Relaxed point defects in NiAsO3 (P-31m)

Each is one defect in a periodic cell, named by the atoms that it adds and removes. Nearby atoms may have rearranged, and its site needn't be the most stable one. Unless it was free, the lattice is the bulk crystal's, which may come from another functional.

One Ni vacancy (As16Ni15O48, net moment 1.9 μB), relaxed in r2SCAN+U:
79
Lattice="-9.9826 0 0 4.9913 8.6452 0 0 0 -11.6464" pbc="T T T"
O -3.367 0.007 -10.481
O -5.82 1.396 -10.483
O -3.293 2.939 -10.499
O -5.839 4.328 -10.459
O -3.334 5.744 -10.458
O 1.694 5.695 -10.501
O -5.811 7.208 -10.458
O -0.802 7.226 -10.48
O -3.401 8.643 -10.501
O -0.872 1.378 -10.366
O -8.254 2.874 -10.358
O -0.867 4.38 -10.361
As -0.037 0 -9.989
As -7.477 4.284 -9.989
As -2.477 4.346 -9.989
As -0.002 8.641 -10
As -9.976 0 -7.514
As -4.991 0.004 -7.519
As -2.502 4.325 -7.515
As 2.499 4.335 -7.516
O -6.611 0.005 -7
O -1.616 0 -6.993
O -4.182 1.408 -7.002
O 0.81 1.404 -6.989
O -6.676 2.929 -6.992
O -1.687 2.925 -6.99
O -4.122 4.323 -6.988
O 0.88 4.329 -6.987
O -1.691 5.728 -6.993
O 3.311 5.736 -6.989
O -4.176 7.241 -6.991
O 0.811 7.248 -7.001
Ni -7.487 1.446 -5.823
Ni -2.495 1.446 -5.824
Ni -4.991 2.885 -5.823
Ni 0 2.888 -5.823
Ni -4.991 5.768 -5.823
Ni 0 5.768 -5.823
Ni -2.496 7.209 -5.823
Ni 2.496 7.209 -5.823
O -8.367 0 -4.654
O -0.81 1.404 -4.658
O -3.307 2.929 -4.654
O 1.687 2.925 -4.657
O -5.86 4.323 -4.659
O -0.88 4.329 -4.659
O -3.311 5.736 -4.657
O 1.691 5.728 -4.653
O 4.176 7.241 -4.656
O -3.372 0.005 -4.646
O -5.801 1.408 -4.644
O -0.811 7.248 -4.646
As -4.991 0.004 -4.128
As -0.007 0 -4.132
As -7.48 4.325 -4.132
As -2.499 4.335 -4.131
As -9.945 0 -1.657
As -2.506 4.284 -1.658
As 2.477 4.346 -1.657
As 0.002 8.641 -1.646
O -9.111 1.378 -1.281
O -1.729 2.874 -1.288
O 0.867 4.38 -1.285
O -6.615 0.007 -1.166
O -4.163 1.396 -1.163
O -4.144 4.328 -1.188
O -6.649 5.744 -1.188
O -4.171 7.208 -1.188
O 0.802 7.226 -1.167
O -6.69 2.939 -1.148
O -1.694 5.695 -1.145
O 3.401 8.643 -1.146
Ni -7.591 1.495 0
Ni -2.391 1.495 0
Ni -4.991 2.879 0
Ni 0 5.637 0
Ni -4.991 5.758 0
Ni -2.495 7.2 0
Ni 2.495 7.2 0
